Relaxed point defects in Si2P3H (Cc)

Each is one defect in a periodic cell, named by the atoms that it adds and removes. Nearby atoms may have rearranged, and its site needn't be the most stable one. Unless it was free, the lattice is the bulk crystal's, which may come from another functional.

One Si vacancy (H8P24Si15, charge +2), loosely relaxed in r2SCAN:
47
Lattice="3.6857 -6.4113 -5.9167 3.6857 6.4113 -5.9167 7.5026 0 5.9982" pbc="T T T"
P 7.178 0.421 -9.685
Si 9.123 -0.518 -9.033
H 5.569 -0.622 -7.987
P 9.11 -0.539 -6.77
P 12.777 -0.472 -6.719
P 7.26 2.671 -6.734
P 7.256 -3.702 -6.61
P 5.31 -0.479 -6.596
Si 10.878 0.628 -6.056
Si 5.334 -2.671 -6.038
Si 7.257 0.457 -5.998
Si 5.333 3.485 -5.94
H 3.9 -5.757 -5.11
H 9.494 -2.435 -5.051
H 9.125 3.658 -4.956
H 3.679 0.249 -4.655
P 7.26 -5.792 -3.771
P 5.439 -2.849 -3.787
P 11.093 0.562 -3.801
P 9.189 -2.682 -3.692
P 7.363 0.476 -3.745
P 5.463 3.637 -3.718
P 9.076 3.657 -3.54
P 3.606 0.288 -3.229
Si 3.514 -3.828 -3.101
Si 11.051 -3.779 -3.059
Si 11.069 2.728 -3.106
Si 5.65 -0.745 -2.971
Si 9.26 -0.535 -3.02
Si 3.567 2.546 -2.986
H 7.611 -3.421 -2.161
H 7.612 2.307 -2.04
P 11.053 -3.831 -0.788
P 7.32 -3.317 -0.769
P 5.998 -1.258 -0.754
P 10.99 2.716 -0.822
P 9.513 -0.398 -0.731
P 7.185 2.5 -0.704
H 4.387 0.058 -0.444
Si 9.357 -2.558 -0.062
Si 9.06 3.671 -0.061
Si 7.51 0.359 -0.007
P 3.104 0.585 -0.04
P 9.262 -2.582 2.216
P 9.25 3.652 2.195
P 7.41 0.415 2.279
Si 5.425 -0.548 2.821

One Si vacancy (H8P24Si15, charge -2), loosely relaxed in r2SCAN:
47
Lattice="3.6857 -6.4113 -5.9167 3.6857 6.4113 -5.9167 7.5026 0 5.9982" pbc="T T T"
P 7.283 0.596 -9.514
Si 9.207 -0.437 -8.967
H 5.692 -0.632 -7.943
P 7.369 -3.659 -6.656
P 9.299 -0.405 -6.717
P 13.016 -0.422 -6.661
P 5.471 -0.444 -6.555
P 7.364 2.762 -6.637
Si 5.482 -2.616 -5.973
Si 7.41 0.554 -5.956
Si 11.162 0.689 -6.015
Si 5.456 3.776 -5.949
H 9.858 -2.425 -5.077
H 3.821 -5.631 -4.985
H 3.829 0.813 -5
P 9.354 -2.621 -3.764
P 5.52 -2.608 -3.686
P 7.468 0.589 -3.684
P 11.153 0.651 -3.747
P 5.56 3.774 -3.656
P 3.63 0.614 -3.613
P 9.211 3.808 -3.546
Si 3.627 -3.655 -3
Si 11.218 -3.651 -3.028
Si 9.378 -0.537 -2.98
Si 5.551 -0.404 -3.025
Si 3.63 2.771 -3.009
Si 11.161 2.812 -3.008
H 7.78 -3.781 -2.088
H 1.875 -0.711 -2.061
P 11.237 -3.806 -0.76
P 9.608 -0.514 -0.804
P 7.465 -3.574 -0.723
P 1.651 -0.5 -0.676
P 5.503 -0.461 -0.742
P 11.118 2.768 -0.748
H 7.927 0.619 -0.559
Si 3.584 0.536 -0.161
Si 9.073 3.674 -0.183
Si 9.42 -2.605 -0.148
P 6.724 1.319 -0.08
H 5.795 -2.448 0.986
P 7.345 0.655 2.004
P 3.665 0.594 2.108
P 9.353 3.823 2.137
P 9.343 -2.574 2.152
Si 5.543 -0.422 2.908

One Si vacancy (H8P24Si15, charge -4), loosely relaxed in r2SCAN:
47
Lattice="3.6857 -6.4113 -5.9167 3.6857 6.4113 -5.9167 7.5026 0 5.9982" pbc="T T T"
P 7.489 0.516 -9.575
Si 9.39 -0.515 -8.886
H 5.861 -0.607 -7.941
P 7.337 -3.646 -6.629
P 9.267 -0.617 -6.612
P 5.448 -0.4 -6.6
P 7.347 2.673 -6.643
P 13.008 -0.535 -6.533
Si 5.555 -2.579 -6.036
Si 7.416 0.491 -5.974
Si 5.465 3.868 -6.007
Si 11.082 0.481 -5.863
H 4.292 -5.779 -4.995
H 9.287 -2.628 -4.905
H 4.07 0.86 -4.927
P 5.513 -2.602 -3.731
P 7.401 0.52 -3.71
P 5.495 3.732 -3.709
P 11.119 0.488 -3.601
P 3.653 0.574 -3.603
P 9.252 3.749 -3.571
P 9.193 -2.725 -3.497
Si 3.71 -3.752 -3.009
Si 11.142 -3.754 -3.016
Si 11.145 2.69 -2.993
Si 9.22 -0.562 -2.931
Si 5.537 -0.454 -2.879
Si 3.639 2.723 -2.897
H 7.604 -4.183 -1.99
H 1.354 -0.849 -1.972
H 7.542 2.545 -1.968
P 11.204 -3.727 -0.752
P 2.046 -0.536 -0.778
P 9.322 -0.545 -0.662
P 5.431 -0.352 -0.696
P 11.176 2.637 -0.736
P 7.361 -3.813 -0.636
P 7.407 2.648 -0.565
Si 9.292 -2.762 -0.096
Si 7.343 0.446 -0.046
Si 9.32 3.683 -0.045
H 5.837 -2.363 0.985
P 3.77 0.434 2.076
P 9.336 -2.749 2.168
P 9.305 3.717 2.209
P 7.398 0.482 2.255
Si 5.477 -0.512 3.019

One Si vacancy (H8P24Si15, charge +1, atomic moments summing to 0.4 μB), loosely relaxed in r2SCAN:
47
Lattice="3.6857 -6.4113 -5.9167 3.6857 6.4113 -5.9167 7.5026 0 5.9982" pbc="T T T"
P 7.194 0.439 -9.672
Si 9.117 -0.544 -9.025
H 5.546 -0.601 -7.981
P 9.124 -0.576 -6.764
P 12.801 -0.511 -6.721
P 7.255 2.66 -6.73
P 7.256 -3.685 -6.611
P 5.311 -0.466 -6.587
Si 10.901 0.593 -6.059
Si 5.334 -2.653 -6.04
Si 7.276 0.464 -6.024
Si 5.352 3.695 -6.03
H 3.91 -5.769 -5.101
H 9.496 -2.445 -5.029
H 9.093 3.668 -4.959
H 3.693 0.28 -4.662
P 5.434 -2.819 -3.79
P 7.379 0.481 -3.763
P 11.093 0.544 -3.797
P 5.461 3.657 -3.762
P 7.26 -5.802 -3.75
P 9.192 -2.698 -3.67
P 9.078 3.652 -3.543
P 3.614 0.316 -3.238
Si 3.528 -3.817 -3.084
Si 11.071 -3.78 -3.063
Si 11.064 2.709 -3.081
Si 5.657 -0.711 -2.971
Si 9.26 -0.547 -3.017
Si 3.597 2.57 -2.993
H 7.522 -3.462 -2.116
H 7.56 2.315 -2.043
P 11.061 -3.825 -0.794
P 5.98 -1.204 -0.76
P 11.025 2.628 -0.801
P 7.269 -3.364 -0.722
P 9.494 -0.438 -0.728
P 7.205 2.513 -0.688
H 4.353 0.037 -0.453
Si 9.324 -2.598 -0.069
Si 9.117 3.645 -0.094
Si 7.505 0.367 -0.014
P 3.091 0.606 -0.024
P 9.253 -2.612 2.208
P 9.268 3.645 2.175
P 7.419 0.413 2.275
Si 5.436 -0.559 2.824

One Si vacancy (H8P24Si15, charge -1, atomic moments summing to 0.4 μB), loosely relaxed in r2SCAN:
47
Lattice="3.6857 -6.4113 -5.9167 3.6857 6.4113 -5.9167 7.5026 0 5.9982" pbc="T T T"
P 7.286 0.592 -9.536
Si 9.208 -0.432 -8.968
H 5.683 -0.615 -7.953
P 7.351 -3.646 -6.659
P 9.286 -0.434 -6.715
P 12.988 -0.361 -6.684
P 5.45 -0.44 -6.566
P 7.365 2.731 -6.646
Si 5.462 -2.611 -5.972
Si 7.399 0.533 -5.959
Si 11.104 0.712 -6.003
Si 5.487 3.772 -5.934
H 9.794 -2.438 -5.09
H 3.861 -5.627 -5.001
H 3.841 0.783 -4.999
H 9.343 3.856 -4.894
P 7.352 -5.8 -3.803
P 9.31 -2.62 -3.77
P 5.521 -2.608 -3.683
P 7.466 0.602 -3.69
P 11.152 0.644 -3.745
P 3.624 0.606 -3.611
P 5.565 3.776 -3.649
P 9.183 3.789 -3.483
Si 3.625 -3.66 -3.01
Si 11.163 -3.651 -3.031
Si 9.363 -0.537 -2.988
Si 5.558 -0.396 -3.024
Si 3.641 2.76 -3.015
Si 11.164 2.813 -3.035
H 7.731 -3.77 -2.084
H 1.928 -0.753 -2.074
P 11.221 -3.813 -0.767
P 9.63 -0.522 -0.814
P 11.154 2.738 -0.763
P 7.431 -3.557 -0.718
P 1.682 -0.515 -0.695
P 5.544 -0.417 -0.727
H 7.998 0.582 -0.552
Si 9.404 -2.609 -0.154
Si 3.593 0.551 -0.155
P 6.781 1.314 -0.08
Si 9.3 3.847 -0.109
P 7.359 0.65 2.003
P 9.343 -2.568 2.142
P 9.326 3.827 2.166
Si 5.538 -0.42 2.873

One Si vacancy (H8P24Si15, charge -3, atomic moments summing to 0.5 μB), loosely relaxed in r2SCAN:
47
Lattice="3.6857 -6.4113 -5.9167 3.6857 6.4113 -5.9167 7.5026 0 5.9982" pbc="T T T"
P 7.476 0.513 -9.621
Si 9.379 -0.519 -8.929
H 5.854 -0.605 -7.959
P 9.27 -0.611 -6.651
P 7.376 2.653 -6.666
P 7.309 -3.704 -6.64
P 5.457 -0.403 -6.614
P 12.991 -0.55 -6.548
Si 5.547 -2.592 -6.049
Si 7.42 0.474 -5.98
Si 5.508 3.795 -5.994
Si 11.084 0.488 -5.875
H 4.298 -5.668 -5.009
H 9.324 -2.575 -4.924
H 4.003 0.786 -4.941
P 5.514 -2.621 -3.747
P 7.405 0.521 -3.717
P 5.481 3.718 -3.711
P 11.123 0.486 -3.608
P 3.653 0.553 -3.588
P 9.237 3.724 -3.56
P 9.177 -2.719 -3.526
Si 3.699 -3.754 -3.03
Si 11.119 -3.746 -3.014
Si 11.144 2.688 -2.993
Si 9.223 -0.56 -2.933
Si 5.546 -0.479 -2.904
Si 3.618 2.704 -2.909
H 7.614 -4.102 -1.984
H 7.568 2.489 -1.98
H 1.245 -0.556 -1.673
P 11.181 -3.706 -0.753
P 2.325 -0.563 -0.741
P 5.487 -0.503 -0.702
P 9.31 -0.518 -0.661
P 11.179 2.661 -0.736
P 7.355 -3.794 -0.621
P 7.383 2.64 -0.587
Si 9.279 -2.732 -0.073
Si 7.335 0.456 -0.022
Si 9.299 3.672 -0.04
H 5.812 -2.411 0.988
P 3.772 0.428 2.031
P 9.327 -2.709 2.201
P 9.29 3.714 2.21
P 7.395 0.476 2.275
Si 5.471 -0.532 3.007

One P vacancy (H8P23Si16, charge +1), loosely relaxed in r2SCAN:
47
Lattice="3.6857 -6.4113 -5.9167 3.6857 6.4113 -5.9167 7.5026 0 5.9982" pbc="T T T"
H 7.559 1.216 -9.422
Si 9.476 -0.753 -8.922
H 5.861 -0.769 -8.06
P 9.259 -0.56 -6.721
P 5.463 -0.533 -6.719
P 7.406 2.672 -6.706
P 7.375 -3.742 -6.646
P 13.019 -0.519 -6.564
Si 7.352 0.473 -6.06
Si 5.48 -2.669 -5.996
Si 5.492 3.704 -6.026
Si 11.108 0.536 -5.945
H 9.601 -2.436 -5.001
H 3.814 0.64 -5.004
P 7.365 0.559 -3.791
P 5.556 -2.703 -3.728
P 9.213 -2.675 -3.659
P 11.109 0.499 -3.672
P 5.469 3.6 -3.741
P 3.556 0.438 -3.623
P 9.25 3.753 -3.628
Si 3.663 -3.749 -3.063
Si 5.522 -0.518 -3.079
Si 11.126 -3.667 -2.989
Si 9.209 -0.529 -2.99
Si 3.577 2.579 -2.988
Si 11.139 2.69 -3.016
H 7.748 -3.943 -2.033
H 7.756 2.443 -2.04
H 1.673 -0.433 -1.853
P 5.565 -0.563 -0.812
P 11.156 -3.793 -0.722
P 7.384 -3.732 -0.679
P 9.275 -0.526 -0.717
P 11.154 2.627 -0.749
P 7.39 2.675 -0.692
P 1.701 -0.482 -0.431
Si 3.71 0.47 -0.087
Si 9.295 -2.718 -0.044
Si 7.394 0.533 -0.03
Si 9.299 3.687 -0.045
H 5.908 -2.39 0.938
P 9.33 -2.673 2.224
P 3.764 0.518 2.185
P 9.325 3.756 2.216
P 7.458 0.56 2.252
Si 5.627 -0.535 2.996

One P vacancy (H8P23Si16, charge +3), loosely relaxed in r2SCAN:
47
Lattice="3.6857 -6.4113 -5.9167 3.6857 6.4113 -5.9167 7.5026 0 5.9982" pbc="T T T"
P 7.194 0.491 -9.536
Si 9.134 -0.473 -8.892
H 5.911 -0.687 -7.849
P 7.467 -3.726 -6.558
P 9.208 -0.488 -6.613
P 7.379 2.773 -6.611
P 5.504 -0.485 -6.502
Si 5.585 -2.65 -5.876
Si 7.381 0.624 -5.892
Si 11.077 0.585 -5.923
Si 5.471 3.795 -5.942
H 3.869 -5.719 -4.981
H 3.995 0.744 -4.96
H 9.773 -2.497 -4.939
P 11.223 0.454 -3.667
P 9.22 3.435 -3.658
P 5.563 3.758 -3.66
P 5.538 -2.835 -3.628
P 9.308 -2.778 -3.628
P 7.402 0.384 -3.557
P 3.628 0.477 -3.618
Si 3.581 -3.764 -2.977
Si 5.456 -0.692 -2.988
Si 9.367 -0.634 -2.962
Si 11.202 2.625 -2.956
Si 3.765 2.606 -2.907
Si 8.717 5.418 -2.88
Si 11.289 -3.144 -2.785
H 1.933 -0.692 -2.064
H 7.772 -3.916 -2.026
H 7.195 3.191 -1.872
Si 7.405 0.614 -1.09
P 9.202 5.808 -0.798
P 7.399 -3.692 -0.682
P 11.212 -3.647 -0.685
P 5.573 -0.613 -0.734
P 1.71 -0.473 -0.682
P 9.353 -0.464 -0.718
P 11.216 2.581 -0.696
P 7.363 2.742 -0.526
Si 3.67 0.473 -0.101
Si 9.364 3.646 -0.06
Si 9.27 -2.667 0.002
H 5.855 -2.66 0.917
P 3.689 0.521 2.189
P 9.492 3.699 2.204
P 9.284 -2.604 2.263

One P vacancy (H8P23Si16, charge -1), loosely relaxed in r2SCAN:
47
Lattice="3.6857 -6.4113 -5.9167 3.6857 6.4113 -5.9167 7.5026 0 5.9982" pbc="T T T"
H 7.324 1.356 -9.518
Si 9.038 -0.54 -9.08
H 6.021 -0.798 -8.045
P 9.299 -0.559 -6.761
P 5.562 -0.534 -6.73
P 7.348 2.684 -6.707
P 13.006 -0.517 -6.575
Si 7.456 0.481 -6.052
Si 5.512 -2.668 -5.994
Si 11.084 0.515 -5.938
Si 5.485 3.694 -5.911
H 9.575 -2.421 -4.986
H 3.928 0.631 -5.015
P 7.43 0.529 -3.779
P 5.521 -2.694 -3.717
P 11.157 0.519 -3.665
P 5.594 3.565 -3.657
P 9.241 -2.669 -3.632
P 3.624 0.439 -3.643
P 9.213 3.729 -3.589
Si 3.566 -3.652 -3.066
Si 5.572 -0.511 -3.057
Si 11.141 -3.702 -2.987
Si 9.26 -0.532 -2.981
Si 3.678 2.596 -3.027
Si 11.13 2.709 -3.014
H 7.707 -3.962 -2.033
H 7.687 2.465 -2.012
H 1.963 -0.711 -1.937
P 5.568 -0.534 -0.785
P 11.164 -3.764 -0.711
P 7.389 -3.745 -0.669
P 9.278 -0.51 -0.708
P 3.689 2.642 -0.744
P 11.156 2.649 -0.75
P 7.38 2.687 -0.649
P 1.735 -0.535 -0.547
Si 9.287 -2.699 -0.061
Si 3.687 0.464 -0.029
Si 7.395 0.543 -0.002
Si 9.302 3.695 -0.04
H 5.828 -2.463 0.959
P 9.249 -2.556 2.201
P 3.676 0.432 2.217
P 9.347 3.704 2.219
P 7.445 0.515 2.276
Si 5.551 -0.536 2.97

One P vacancy (H8P23Si16, charge -3), loosely relaxed in r2SCAN:
47
Lattice="3.6857 -6.4113 -5.9167 3.6857 6.4113 -5.9167 7.5026 0 5.9982" pbc="T T T"
P 7.376 0.495 -9.5
Si 9.537 -0.299 -9.098
H 5.853 -0.731 -7.957
P 9.267 -0.499 -6.775
P 7.341 -3.76 -6.637
P 5.51 -0.513 -6.6
P 12.992 -0.531 -6.588
P 7.345 2.675 -6.647
Si 5.518 -2.656 -5.962
Si 7.442 0.482 -5.989
Si 11.09 0.457 -5.873
Si 5.477 3.773 -5.946
H 3.873 -5.673 -4.968
H 9.501 -2.431 -4.961
H 4.026 0.757 -4.992
P 5.506 -2.681 -3.68
P 7.401 0.515 -3.721
P 5.509 3.813 -3.696
P 9.227 -2.695 -3.597
P 3.666 0.548 -3.639
P 11.098 0.507 -3.599
P 9.199 3.828 -3.528
Si 3.629 -3.788 -3.006
Si 11.154 -3.759 -3.027
Si 5.547 -0.486 -2.974
Si 3.674 2.703 -2.987
Si 11.083 2.737 -3.005
Si 9.217 -0.554 -2.933
H 2.261 -0.859 -2.052
H 7.717 -4.127 -2
H 7.645 2.456 -1.986
P 11.173 -3.715 -0.753
P 7.384 -3.821 -0.656
P 1.87 -0.535 -0.731
P 9.238 -0.54 -0.662
P 5.475 -0.429 -0.731
P 11.155 2.681 -0.744
P 7.398 2.657 -0.608
Si 9.278 -2.742 -0.063
Si 9.3 3.726 -0.043
Si 7.351 0.518 0.058
Si 3.653 0.533 0.284
H 5.74 -2.483 0.991
P 9.303 -2.708 2.197
P 9.311 3.72 2.217
P 7.433 0.465 2.325
Si 5.288 -0.375 2.917

One P vacancy (H8P23Si16, charge +2, atomic moments summing to 0.4 μB), loosely relaxed in r2SCAN:
47
Lattice="3.6857 -6.4113 -5.9167 3.6857 6.4113 -5.9167 7.5026 0 5.9982" pbc="T T T"
P 7.21 0.464 -9.513
Si 9.165 -0.501 -8.899
H 5.894 -0.69 -7.852
P 7.438 -3.726 -6.572
P 9.224 -0.511 -6.616
P 7.369 2.76 -6.605
P 5.502 -0.496 -6.499
Si 5.565 -2.659 -5.874
Si 11.101 0.548 -5.927
Si 7.394 0.601 -5.904
Si 5.458 3.784 -5.939
H 3.868 -5.748 -4.96
H 3.962 0.739 -4.966
H 9.762 -2.621 -4.944
P 11.191 0.454 -3.665
P 5.541 3.724 -3.664
P 5.513 -2.824 -3.622
P 9.275 -2.816 -3.622
P 7.394 0.355 -3.573
P 3.595 0.476 -3.623
P 9.188 3.547 -3.611
Si 3.57 -3.789 -2.971
Si 5.428 -0.681 -2.99
Si 9.358 -0.664 -2.981
Si 11.134 2.637 -2.962
Si 3.725 2.609 -2.921
Si 11.249 -3.221 -2.78
H 7.769 -3.965 -2.015
H 1.969 -0.686 -2.047
H 7.218 3.236 -1.923
Si 7.408 0.647 -1.122
P 7.372 -3.722 -0.68
P 11.183 -3.66 -0.662
P 5.574 -0.575 -0.739
P 1.737 -0.478 -0.665
P 9.335 -0.481 -0.736
P 11.181 2.613 -0.697
P 9.284 5.886 -0.738
P 7.364 2.784 -0.573
Si 9.344 3.723 -0.077
Si 9.234 -2.68 0.005
Si 3.677 0.487 -0.048
H 5.895 -2.659 0.961
P 3.702 0.483 2.214
P 9.435 3.676 2.204
P 9.262 -2.642 2.266
Si 5.463 -0.708 2.938

One P vacancy (H8P23Si16, charge -2, atomic moments summing to 0.5 μB), relaxed in r2SCAN:
47
Lattice="3.6857 -6.4113 -5.9167 3.6857 6.4113 -5.9167 7.5026 0 5.9982" pbc="T T T"
P 7.631 0.484 -9.508
Si 9.754 -0.362 -9.05
H 5.899 -0.706 -7.982
P 9.301 -0.515 -6.74
P 7.362 2.687 -6.672
P 7.344 -3.736 -6.632
P 5.517 -0.491 -6.636
P 12.976 -0.546 -6.529
Si 5.507 -2.629 -5.976
Si 7.446 0.493 -6.005
Si 5.481 3.783 -5.987
Si 11.086 0.465 -5.812
H 4.052 -5.735 -4.993
H 4.067 0.836 -5.014
H 9.499 -2.401 -4.93
P 5.525 -2.639 -3.702
P 7.404 0.547 -3.731
P 3.67 0.6 -3.677
P 5.572 3.805 -3.726
P 9.208 -2.666 -3.568
P 11.093 0.526 -3.55
P 9.16 3.769 -3.536
Si 3.688 -3.784 -3.027
Si 11.112 -3.746 -2.993
Si 5.534 -0.451 -3.005
Si 3.692 2.742 -2.985
Si 11.086 2.747 -2.98
Si 9.201 -0.526 -2.898
H 2.214 -0.893 -2.154
H 7.692 -4.146 -1.992
H 7.624 2.408 -1.966
P 1.806 -0.543 -0.846
P 5.44 -0.467 -0.755
P 11.16 -3.714 -0.729
P 11.146 2.676 -0.727
P 7.377 -3.829 -0.646
P 9.199 -0.527 -0.621
P 7.357 2.648 -0.595
Si 9.263 -2.738 -0.052
Si 9.273 3.688 -0.016
Si 3.58 0.515 0.128
Si 7.282 0.508 0.073
H 5.722 -2.425 1.003
P 9.322 -2.749 2.198
P 9.288 3.708 2.233
P 7.235 0.469 2.34
Si 5.179 -0.482 3.039

One H vacancy (H7P24Si16, charge +1), relaxed in r2SCAN:
47
Lattice="3.6857 -6.4113 -5.9167 3.6857 6.4113 -5.9167 7.5026 0 5.9982" pbc="T T T"
P 7.473 0.662 -10.009
Si 9.19 -0.405 -9.001
H 5.88 -0.759 -7.973
P 9.224 -0.538 -6.72
P 7.36 2.646 -6.656
P 7.376 -3.708 -6.607
P 5.446 -0.515 -6.644
P 12.95 -0.498 -6.584
Si 7.359 0.474 -5.973
Si 5.487 -2.664 -5.921
Si 11.046 0.546 -5.9
Si 5.487 3.723 -5.932
H 3.967 0.741 -4.973
H 9.594 -2.489 -4.91
P 7.427 -5.826 -3.715
P 5.505 -2.703 -3.663
P 7.396 0.54 -3.707
P 5.512 3.774 -3.654
P 9.216 -2.688 -3.556
P 12.988 -2.675 -3.636
P 3.631 0.526 -3.611
P 11.136 0.516 -3.625
P 9.186 3.701 -3.593
Si 3.593 -3.777 -3.024
Si 5.543 -0.498 -2.992
Si 3.649 2.681 -2.959
Si 11.107 2.704 -2.959
Si 11.129 -3.752 -2.921
Si 9.253 -0.533 -2.923
H 7.727 -3.943 -1.986
H 2.027 -0.773 -2.018
H 7.751 2.474 -1.986
P 5.569 -0.544 -0.739
P 11.144 2.652 -0.695
P 11.133 -3.78 -0.612
P 7.337 -3.713 -0.643
P 1.774 -0.532 -0.639
P 9.3 -0.514 -0.649
P 7.388 2.697 -0.634
Si 3.696 0.503 -0.055
Si 9.239 -2.708 0.026
Si 7.396 0.543 0.039
Si 9.294 3.703 0.019
H 5.871 -2.483 0.974
P 9.269 -2.632 2.278
P 7.432 0.479 2.31
Si 5.526 -0.564 2.972

One H vacancy (H7P24Si16, charge -1), loosely relaxed in r2SCAN:
47
Lattice="3.6857 -6.4113 -5.9167 3.6857 6.4113 -5.9167 7.5026 0 5.9982" pbc="T T T"
P 7.384 0.548 -9.783
Si 9.129 -0.43 -8.943
H 5.918 -0.699 -7.957
P 9.238 -0.512 -6.668
P 7.359 -3.722 -6.619
P 5.492 -0.52 -6.615
P 12.962 -0.514 -6.581
P 7.35 2.696 -6.634
Si 7.379 0.517 -5.954
Si 5.477 -2.661 -5.934
Si 11.071 0.533 -5.883
Si 5.479 3.767 -5.923
H 3.987 0.763 -4.99
H 9.528 -2.451 -4.944
P 5.487 -2.681 -3.663
P 7.394 0.546 -3.689
P 9.208 -2.674 -3.582
P 3.63 0.54 -3.638
P 11.124 0.513 -3.605
P 9.226 3.724 -3.58
P 5.515 3.764 -3.646
Si 3.633 -3.863 -3.014
Si 11.12 -3.699 -2.974
Si 5.525 -0.498 -3.004
Si 3.646 2.682 -2.98
Si 11.141 2.708 -2.97
Si 9.226 -0.533 -2.929
H 7.692 -3.979 -1.985
H 2.213 -0.845 -2.007
H 7.699 2.472 -1.987
P 11.156 -3.766 -0.713
P 1.75 -0.512 -0.712
P 5.532 -0.522 -0.739
P 9.271 -0.522 -0.655
P 11.155 2.677 -0.706
P 7.377 -3.737 -0.626
P 7.377 2.686 -0.626
Si 9.291 -2.725 -0.015
Si 3.649 0.502 -0.038
Si 7.38 0.54 0.024
Si 9.289 3.708 -0.012
H 5.865 -2.476 0.975
P 9.327 -2.692 2.243
P 3.698 0.515 2.215
P 9.301 3.745 2.249
P 7.429 0.518 2.294
Si 5.534 -0.54 2.979

One interstitial Si atom (H8P24Si17, charge +2), loosely relaxed in r2SCAN:
49
Lattice="3.6857 -6.4113 -5.9167 3.6857 6.4113 -5.9167 7.5026 0 5.9982" pbc="T T T"
P 7.343 0.391 -9.447
Si 9.28 -0.608 -8.894
H 5.762 -0.611 -7.83
P 7.361 -3.739 -6.598
P 9.335 -0.569 -6.628
P 7.455 2.694 -6.626
P 5.596 -0.428 -6.438
Si 5.58 -2.577 -5.857
Si 7.519 0.534 -5.892
Si 5.501 3.526 -5.866
Si 11.107 0.561 -5.808
Si 3.65 -6.17 -5.735
H 9.385 -2.332 -4.967
H 3.803 0.525 -4.891
P 7.421 -5.89 -3.637
P 5.578 -2.736 -3.604
P 9.148 -2.676 -3.61
P 11.168 0.456 -3.557
P 7.448 0.554 -3.631
P 5.561 3.602 -3.599
P 3.605 0.416 -3.493
P 9.25 3.671 -3.512
Si 3.68 -3.811 -3.001
Si 11.093 -3.648 -3.039
Si 5.577 -0.525 -2.962
Si 3.636 2.581 -2.95
Si 11.173 2.637 -2.939
Si 9.249 -0.572 -2.849
H 7.81 -3.949 -1.956
H 1.773 -0.653 -1.985
H 7.682 2.392 -1.93
P 11.176 -2.688 -1.044
P 5.545 -0.571 -0.682
P 11.182 2.508 -0.678
P 7.437 -3.739 -0.604
P 1.858 -0.709 -0.57
P 9.195 -0.43 -0.58
P 7.334 2.73 -0.596
P 9.266 5.727 -0.646
H 11.153 -4.826 -0.4
Si 3.733 0.54 0.019
Si 9.334 3.513 0.046
Si 9.243 -2.595 0.07
Si 7.32 0.598 0.088
H 5.834 -2.56 1.025
P 9.348 -2.707 2.315
P 9.348 3.724 2.263
P 7.484 0.536 2.369
Si 5.618 -0.571 2.946

One interstitial Si atom (H8P24Si17, charge +4), loosely relaxed in r2SCAN:
49
Lattice="3.6857 -6.4113 -5.9167 3.6857 6.4113 -5.9167 7.5026 0 5.9982" pbc="T T T"
P 7.371 0.499 -9.505
Si 9.328 -0.446 -8.929
H 5.658 -0.505 -8.017
P 7.443 -3.681 -6.652
P 9.339 -0.523 -6.66
P 5.643 -0.523 -6.597
P 13.09 -0.466 -6.612
P 7.5 2.777 -6.633
Si 5.513 -2.733 -5.938
Si 7.556 0.643 -5.946
Si 11.191 0.585 -5.92
Si 5.656 3.81 -5.873
H 3.917 -5.745 -4.976
H 9.534 -2.466 -4.946
P 3.911 0.708 -3.796
P 5.617 -2.723 -3.678
P 13.003 -2.575 -3.658
P 7.487 0.636 -3.687
P 9.241 -2.663 -3.572
P 11.263 0.539 -3.636
P 5.644 3.746 -3.618
P 9.248 3.742 -3.594
H 2.709 0.033 -3.449
Si 11.186 2.736 -3.075
Si 3.718 -3.759 -2.987
Si 11.164 -3.685 -2.982
Si 5.709 -0.569 -3.037
Si 9.351 -0.498 -3.048
Si 3.675 2.846 -2.997
H 7.812 -3.922 -1.995
H 2.194 -0.862 -2.012
H 7.764 2.556 -2.006
P 5.658 -0.546 -0.777
P 11.231 2.792 -0.751
P 11.219 -3.791 -0.722
P 1.833 -0.487 -0.695
P 9.303 -0.508 -0.717
P 7.388 2.785 -0.658
P 7.445 -3.666 -0.649
Si 3.774 0.512 -0.075
Si 11.226 0.609 -0.064
Si 9.397 -2.766 0.025
Si 7.402 0.677 0.036
Si 9.264 3.789 0.013
H 5.893 -2.461 0.958
P 3.804 0.609 2.184
P 9.408 -2.634 2.262
P 7.514 0.548 2.281
Si 5.612 -0.518 2.947

One interstitial Si atom (H8P24Si17, charge -2), loosely relaxed in r2SCAN:
49
Lattice="3.6857 -6.4113 -5.9167 3.6857 6.4113 -5.9167 7.5026 0 5.9982" pbc="T T T"
H 7.578 0.605 -10.813
P 7.406 0.536 -9.405
Si 9.342 -0.492 -8.934
H 5.408 -0.311 -7.661
P 9.402 -0.5 -6.66
P 7.615 2.85 -6.667
P 5.781 -0.632 -6.324
Si 5.519 -2.849 -5.99
Si 11.213 0.544 -5.863
Si 7.637 0.687 -5.939
Si 5.632 3.669 -5.947
H 9.486 -2.62 -4.914
Si 5.067 0.977 -4.892
H 9.329 3.823 -4.944
P 3.086 0.802 -3.94
P 5.705 -2.761 -3.728
P 7.787 0.523 -3.682
P 5.601 3.725 -3.694
P 12.906 -2.486 -3.63
P 11.349 0.552 -3.597
P 9.245 -2.751 -3.524
P 9.167 3.686 -3.545
Si 5.873 -0.524 -3.221
Si 11.149 -3.791 -2.988
Si 3.795 -3.69 -2.991
Si 11.14 2.729 -3.017
Si 3.594 2.815 -3.029
Si 9.522 -0.617 -2.928
H 2.127 -0.71 -2.074
H 7.632 2.545 -1.959
H 7.545 -3.895 -1.916
P 5.676 -0.534 -0.933
P 3.817 2.71 -0.772
P 11.175 2.725 -0.762
P 11.122 -3.921 -0.743
P 1.893 -0.568 -0.681
P 9.404 -0.596 -0.665
P 9.355 5.862 -0.703
P 7.375 2.652 -0.572
P 7.384 -3.723 -0.518
Si 3.813 0.486 -0.192
Si 9.35 -2.77 -0.019
Si 7.479 0.483 -0.038
Si 9.284 3.708 0.002
H 9.804 1.449 1.085
P 3.81 0.525 2.094
P 9.385 -2.696 2.23
P 7.467 0.442 2.239
Si 5.569 -0.57 2.933
